Relaxed structures from a DFT study of the ligand transfer F* + AlCl(CH3)2 → CH3* + AlFCl(CH3), which hands CH3 to a top Zr atom (originally bonded to 6 F) on β-ZrF4(100)

They can include metastable forms and reference structures, such as a clean host or a free molecule. Learned potentials proposed many of the starting structures, and made any amorphous part.

A slab (1 Al, 2 C, 1 Cl, 128 F, 6 H and 32 Zr atoms), relaxed in r2SCAN+rVV10 with the first 54 atoms held:
170
Lattice="12.5928 0 0 3.1541 12.1914 0 0 0 30" pbc="T T F"
F 8.293 0.229 6.013
F 3.203 1.425 6
F 3.574 6.325 6.014
F 11.076 7.521 6
F 10.513 4.226 6.604
F 6.764 6.041 6.618
F 5.794 10.322 6.604
F 14.638 12.137 6.617
F 1.495 4.386 6.896
F 9.369 10.482 6.896
F 5.878 0.895 7.079
F 13.751 6.991 7.079
F 4.005 3.724 7.285
F 11.879 9.819 7.285
Zr 4.113 1.719 7.613
Zr 2.83 5.574 7.57
Zr 11.987 7.815 7.613
Zr 10.704 11.67 7.57
F 10.845 2.102 8.087
F 6.126 8.197 8.088
F 8.74 5.354 8.188
F 4.021 11.45 8.188
F 11.486 5.972 8.32
F 6.767 12.068 8.32
F 4.787 5.819 8.4
F 12.66 11.915 8.4
Zr 11.532 0.152 8.48
Zr 10.416 4.125 8.471
Zr 6.812 6.248 8.48
Zr 5.697 10.221 8.471
F 7.436 0.999 9.049
F 2.662 2.151 9
F 2.717 7.094 9.049
F 10.536 8.247 9.001
F 0.376 1.393 9.327
F 5.309 2.244 9.284
F 8.855 3.015 9.265
F 12.305 3.808 9.312
F 6.688 4.335 9.289
F 8.249 7.488 9.327
F 13.182 8.34 9.285
F 4.135 9.111 9.265
F 7.586 9.904 9.312
F 14.561 10.431 9.289
F 2.225 4.56 9.396
F 10.1 10.656 9.396
F 10.72 0.757 10.428
Zr 7.088 2.545 10.386
Zr 1.327 2.974 10.4
F 10.132 5.055 10.414
F 6.001 6.853 10.428
Zr 2.369 8.641 10.386
Zr 9.201 9.069 10.4
F 5.413 11.15 10.414
F 6.202 0.96 11.445
F 1.833 1.198 11.445
F 14.086 7.05 11.439
F 9.704 7.281 11.447
F 8.638 1.644 11.504
F 3.098 3.347 11.492
F 8.027 4.049 11.477
F 13.401 4.642 11.546
F 3.922 7.737 11.481
F 10.96 9.431 11.493
F 13.494 9.583 11.548
F 3.31 10.148 11.46
F 8.664 10.743 11.531
F 12.277 2.463 11.56
F 5.62 3.473 11.553
F 7.567 8.551 11.563
Zr 9.384 5.389 12.348
Zr 4.661 11.487 12.342
F 12.209 0.095 12.354
Zr 10.609 1.465 12.368
F 10.288 3.486 12.389
F 7.496 6.187 12.377
Zr 5.887 7.563 12.366
F 5.578 9.586 12.377
F 5.098 5.682 12.751
F 11.39 5.681 12.772
F 6.669 11.788 12.768
F 12.958 11.794 12.763
F 2.699 5.194 13.139
F 12.475 7.884 13.131
F 10.557 11.263 13.115
F 4.617 1.793 13.192
Zr 4.299 3.82 13.172
Zr 13.404 5.996 13.16
Zr 12.177 9.912 13.17
Zr 8.678 12.074 13.156
F 1.504 0.659 13.956
F 6.926 1.247 13.956
F 9.32 1.811 14.022
F 2.645 2.859 14.017
F 6.251 3.654 14.045
F 13.079 4.074 14.042
F 9.388 6.751 13.96
F 2.17 7.37 13.974
F 4.569 7.885 13.958
F 8.372 10.124 14.015
F 3.909 10.431 14.01
F 11.816 1.861 14.068
F 8.663 4.323 14.077
F 7.084 7.97 14.07
F 10.55 8.923 14.057
F 14.091 9.752 14.062
F 4.883 0.146 15.099
Zr 0.98 2.321 15.132
Zr 7.792 2.709 15.109
F 4.187 4.588 15.116
F 12.721 6.319 15.104
Zr 8.852 8.405 15.129
Zr 3.109 8.834 15.129
F 12.017 10.704 15.092
F 4.888 9.231 16.101
F 8.22 0.951 16.23
F 2.646 1.492 16.182
F 6.029 2.186 16.17
F 8.049 6.755 16.162
F 3.495 7.018 16.169
F 13.94 8.345 16.231
F 9.757 9.983 16.248
F 0.284 0.701 16.259
F 9.524 3.122 16.308
F 1.881 3.911 16.253
F 10.47 7.537 16.251
F 12.146 3.071 16.408
F 7.337 4.211 16.504
F 7.451 9.143 16.469
F 2.693 10.379 16.454
Zr 12.385 7.25 17.042
Zr 4.482 1.094 17.055
Zr 3.341 5.132 17.058
Zr 11.227 11.225 17.05
F 13.274 11.648 17.136
F 11.52 5.355 17.171
F 5.389 5.731 17.227
F 6.684 11.461 17.169
F 4.109 3.202 17.358
F 14.095 6.089 17.423
F 11.945 9.284 17.374
F 9.358 12.141 17.421
Zr 10.709 3.596 17.924
Zr 7.311 5.751 17.877
Zr 15.193 11.875 17.922
Zr 5.995 9.547 17.952
F 11.061 1.54 18.082
F 9.272 5.252 18.066
F 4.423 10.906 18.199
F 7.133 7.649 18.475
F 4.656 8.317 18.554
F 4.329 1.128 18.924
F 3.433 5.186 18.93
F 12.17 7.199 18.911
F 11.349 11.37 18.917
F 0.665 0.947 19.106
F 9.505 3.105 19.299
F 14.552 10.967 19.439
Cl 12.616 3.913 19.533
F 6.911 4.859 19.478
F 6.834 10.121 19.541
Al 0.551 1.884 20.642
H 2.955 2.759 20.614
H 10.652 1.292 20.9
C 2.325 2.22 21.324
C 11.535 1.299 21.543
H 2.843 1.288 21.566
H 11.651 0.284 21.934
H 2.281 2.813 22.241
H 11.303 1.944 22.395

A slab (1 Al, 2 C, 1 Cl, 128 F, 6 H and 32 Zr atoms), relaxed in r2SCAN+rVV10 with the first 54 atoms held:
170
Lattice="12.5928 0 0 3.1541 12.1914 0 0 0 30" pbc="T T F"
F 8.293 0.229 6.013
F 3.203 1.425 6
F 3.574 6.325 6.014
F 11.076 7.521 6
F 10.513 4.226 6.604
F 6.764 6.041 6.618
F 5.794 10.322 6.604
F 14.638 12.137 6.617
F 1.495 4.386 6.896
F 9.369 10.482 6.896
F 5.878 0.895 7.079
F 13.751 6.991 7.079
F 4.005 3.724 7.285
F 11.879 9.819 7.285
Zr 4.113 1.719 7.613
Zr 2.83 5.574 7.57
Zr 11.987 7.815 7.613
Zr 10.704 11.67 7.57
F 10.845 2.102 8.087
F 6.126 8.197 8.088
F 8.74 5.354 8.188
F 4.021 11.45 8.188
F 11.486 5.972 8.32
F 6.767 12.068 8.32
F 4.787 5.819 8.4
F 12.66 11.915 8.4
Zr 11.532 0.152 8.48
Zr 10.416 4.125 8.471
Zr 6.812 6.248 8.48
Zr 5.697 10.221 8.471
F 7.436 0.999 9.049
F 2.662 2.151 9
F 2.717 7.094 9.049
F 10.536 8.247 9.001
F 0.376 1.393 9.327
F 5.309 2.244 9.284
F 8.855 3.015 9.265
F 12.305 3.808 9.312
F 6.688 4.335 9.289
F 8.249 7.488 9.327
F 13.182 8.34 9.285
F 4.135 9.111 9.265
F 7.586 9.904 9.312
F 14.561 10.431 9.289
F 2.225 4.56 9.396
F 10.1 10.656 9.396
F 10.72 0.757 10.428
Zr 7.088 2.545 10.386
Zr 1.327 2.974 10.4
F 10.132 5.055 10.414
F 6.001 6.853 10.428
Zr 2.369 8.641 10.386
Zr 9.201 9.069 10.4
F 5.413 11.15 10.414
F 1.832 1.197 11.444
F 14.093 7.047 11.441
F 9.702 7.283 11.447
F 6.207 0.964 11.458
F 8.64 1.646 11.493
F 3.101 3.346 11.487
F 8.027 4.055 11.465
F 3.925 7.742 11.485
F 10.96 9.424 11.5
F 3.31 10.152 11.458
F 8.661 10.744 11.53
F 12.276 2.464 11.559
F 5.62 3.475 11.553
F 13.404 4.639 11.553
F 7.562 8.556 11.562
F 13.499 9.578 11.555
Zr 9.383 5.391 12.344
Zr 4.659 11.487 12.342
F 12.209 0.1 12.361
Zr 10.609 1.465 12.366
F 10.286 3.487 12.394
F 7.497 6.195 12.372
Zr 5.889 7.564 12.371
F 5.575 9.589 12.387
F 12.962 11.787 12.747
F 5.101 5.683 12.758
F 11.391 5.681 12.772
F 6.667 11.783 12.771
F 2.701 5.195 13.139
F 12.48 7.882 13.124
F 10.556 11.255 13.102
F 4.619 1.79 13.197
Zr 4.298 3.818 13.167
Zr 13.405 5.998 13.164
Zr 12.179 9.914 13.174
Zr 8.675 12.066 13.163
F 1.502 0.662 13.949
F 6.918 1.213 13.994
F 9.293 1.788 13.987
F 2.638 2.859 14.003
F 6.246 3.641 14.045
F 8.62 4.334 14.035
F 9.394 6.754 13.965
F 2.173 7.368 13.99
F 4.573 7.891 13.967
F 8.392 10.113 14.02
F 3.894 10.433 14.015
F 11.807 1.878 14.073
F 13.074 4.078 14.057
F 7.092 7.968 14.078
F 10.581 8.92 14.096
F 14.077 9.747 14.091
F 4.858 0.133 15.103
Zr 0.984 2.321 15.133
Zr 7.794 2.708 15.1
F 4.192 4.581 15.111
F 12.714 6.323 15.108
Zr 8.861 8.396 15.147
Zr 3.113 8.837 15.145
F 12.019 10.763 15.085
F 9.635 3.211 16.076
F 4.894 9.251 16.108
F 0.251 0.679 16.209
F 2.647 1.48 16.164
F 6.022 2.198 16.161
F 1.894 3.912 16.24
F 8.05 6.746 16.18
F 3.525 7.016 16.18
F 8.272 1.01 16.277
F 10.468 7.509 16.277
F 13.964 8.318 16.255
F 9.775 9.97 16.263
F 12.179 3.056 16.466
F 7.458 9.152 16.475
F 2.692 10.368 16.496
F 7.418 4.171 16.556
Zr 11.244 11.238 17.046
Zr 4.489 1.1 17.059
Zr 3.357 5.13 17.052
Zr 12.391 7.236 17.053
F 11.551 5.326 17.207
F 5.426 5.682 17.216
F 6.682 11.473 17.225
F 13.295 11.648 17.184
F 11.966 9.28 17.338
F 4.097 3.194 17.36
F 14.106 6.068 17.433
F 9.381 12.145 17.368
Zr 10.613 3.568 17.828
Zr 7.334 5.734 17.91
Zr 15.229 11.908 17.932
Zr 6.004 9.537 17.967
F 11.072 1.549 18.125
F 9.317 5.319 18.14
F 4.413 10.89 18.238
F 7.136 7.643 18.468
F 4.66 8.303 18.548
F 9.043 2.929 18.706
F 4.475 1.152 18.931
F 3.469 5.208 18.923
F 12.197 7.205 18.925
F 11.325 11.314 18.918
Cl 1.161 1.39 19.131
F 11.826 3.773 19.462
F 14.611 11.182 19.548
F 6.915 4.949 19.56
F 6.836 10.09 19.564
Al 12.758 2.769 20.709
H 10.666 1.286 20.949
H 1.476 4.93 21.027
H 2.568 3.561 21.101
C 1.573 3.904 21.393
C 11.38 1.765 21.623
H 11.803 0.975 22.249
H 10.804 2.419 22.284
H 1.553 3.946 22.485

A slab (1 C, 127 F, 3 H and 32 Zr atoms), relaxed in r2SCAN+rVV10 with the first 54 atoms held:
163
Lattice="12.5928 0 0 3.1541 12.1914 0 0 0 30" pbc="T T F"
F 8.293 0.229 6.014
F 3.203 1.425 6
F 3.574 6.325 6.014
F 11.076 7.521 6
F 10.513 4.226 6.604
F 6.764 6.041 6.618
F 5.794 10.322 6.604
F 14.638 12.137 6.618
F 1.495 4.386 6.896
F 9.369 10.482 6.896
F 5.878 0.895 7.079
F 13.751 6.991 7.079
F 4.005 3.724 7.285
F 11.879 9.819 7.285
Zr 4.113 1.719 7.613
Zr 2.83 5.574 7.57
Zr 11.987 7.815 7.613
Zr 10.704 11.67 7.57
F 10.845 2.102 8.087
F 6.126 8.197 8.088
F 8.74 5.354 8.188
F 4.021 11.45 8.188
F 11.486 5.972 8.32
F 6.767 12.068 8.32
F 4.787 5.819 8.4
F 12.66 11.915 8.4
Zr 11.532 0.152 8.48
Zr 10.416 4.125 8.471
Zr 6.812 6.248 8.48
Zr 5.697 10.221 8.471
F 7.436 0.999 9.049
F 2.662 2.151 9
F 2.717 7.094 9.049
F 10.536 8.247 9.001
F 0.376 1.393 9.327
F 5.309 2.244 9.284
F 8.855 3.015 9.265
F 12.305 3.808 9.312
F 6.688 4.335 9.289
F 8.249 7.488 9.327
F 13.182 8.34 9.285
F 4.135 9.111 9.265
F 7.586 9.904 9.312
F 14.561 10.431 9.289
F 2.225 4.56 9.396
F 10.1 10.656 9.396
F 10.72 0.757 10.428
Zr 7.088 2.545 10.386
Zr 1.327 2.974 10.4
F 10.132 5.055 10.414
F 6.001 6.853 10.428
Zr 2.369 8.641 10.386
Zr 9.201 9.069 10.4
F 5.413 11.15 10.414
F 6.185 0.964 11.445
F 14.086 7.044 11.428
F 9.706 7.29 11.444
F 1.836 1.195 11.455
F 8.636 1.639 11.493
F 3.116 3.347 11.46
F 8.03 4.052 11.459
F 13.395 4.632 11.549
F 3.923 7.739 11.489
F 10.954 9.443 11.512
F 3.315 10.148 11.459
F 8.67 10.747 11.531
F 12.283 2.457 11.571
F 5.628 3.465 11.568
F 7.56 8.559 11.562
F 13.501 9.579 11.559
Zr 9.381 5.391 12.34
Zr 4.662 11.484 12.347
F 12.209 0.091 12.356
Zr 10.608 1.462 12.368
F 10.291 3.484 12.388
F 7.497 6.195 12.354
Zr 5.887 7.561 12.366
F 5.576 9.586 12.395
F 5.099 5.684 12.758
F 11.385 5.685 12.755
F 6.67 11.784 12.796
F 12.96 11.782 12.752
F 2.698 5.207 13.107
Zr 13.396 5.996 13.149
F 12.471 7.885 13.105
F 10.559 11.264 13.148
F 4.595 1.79 13.236
Zr 4.291 3.818 13.164
Zr 12.176 9.913 13.185
Zr 8.687 12.08 13.158
F 6.932 1.285 13.919
F 2.567 2.879 13.913
F 1.484 0.633 13.976
F 9.318 1.79 13.99
F 8.617 4.34 14.017
F 9.387 6.763 13.957
F 2.171 7.365 13.967
F 4.57 7.883 13.976
F 8.374 10.092 13.991
F 3.884 10.416 14.016
F 11.822 1.837 14.095
F 6.219 3.673 14.075
F 13.051 4.1 14.073
F 7.073 7.939 14.081
F 10.582 8.93 14.113
F 14.074 9.738 14.087
F 4.996 0.106 15.121
Zr 0.991 2.327 15.121
Zr 7.812 2.725 15.109
F 4.124 4.559 15.109
F 12.702 6.348 15.078
Zr 8.84 8.401 15.134
Zr 3.097 8.81 15.127
F 12.041 10.748 15.12
F 2.802 1.532 16.009
F 9.568 3.193 16.113
F 4.845 9.258 16.137
F 8.219 0.94 16.214
F 6.053 2.196 16.182
F 8.07 6.752 16.204
F 3.501 7.011 16.186
F 13.954 8.302 16.248
F 1.883 3.85 16.289
F 10.435 7.569 16.281
F 9.719 10.018 16.253
F 0.494 0.773 16.405
F 12.123 3.055 16.42
F 7.357 4.216 16.522
F 7.425 9.136 16.458
F 15.228 10.37 16.466
Zr 4.507 1.111 17.044
Zr 12.357 7.218 17.036
Zr 3.34 5.121 17.065
F 11.443 5.369 17.112
Zr 11.184 11.226 17.054
F 6.701 11.468 17.091
F 5.387 5.704 17.194
F 11.961 9.292 17.312
F 13.236 11.742 17.293
F 4.133 3.214 17.393
F 14.067 6.031 17.394
F 9.363 12.171 17.494
Zr 10.698 3.542 17.926
Zr 7.302 5.735 17.901
Zr 5.992 9.625 17.947
Zr 15.168 11.846 17.894
F 9.225 5.179 18.217
F 4.49 11.153 18.208
F 11.557 1.571 18.372
F 6.972 7.65 18.436
F 9.176 2.616 18.629
F 4.543 8.587 18.65
F 4.185 1.106 18.894
F 3.443 5.248 18.931
F 12.205 7.225 18.907
F 11.289 11.226 18.932
F 11.64 4.053 19.477
F 6.79 4.924 19.514
F 6.933 10.164 19.487
H 14.913 10.036 19.885
C 14.837 11.133 19.918
H 13.825 11.403 20.24
H 15.556 11.487 20.661

A molecule (1 Al, 1 C, 1 Cl, 1 F and 3 H atoms), relaxed in r2SCAN+rVV10:
7
pbc="F F F"
F 1.1 0.53 -1.982
Al 0.809 -0.181 -0.53
Cl 2.281 -1.492 0.153
C -0.8 0.214 0.444
H -1.674 0.162 -0.208
H -0.951 -0.465 1.283
H -0.765 1.232 0.84
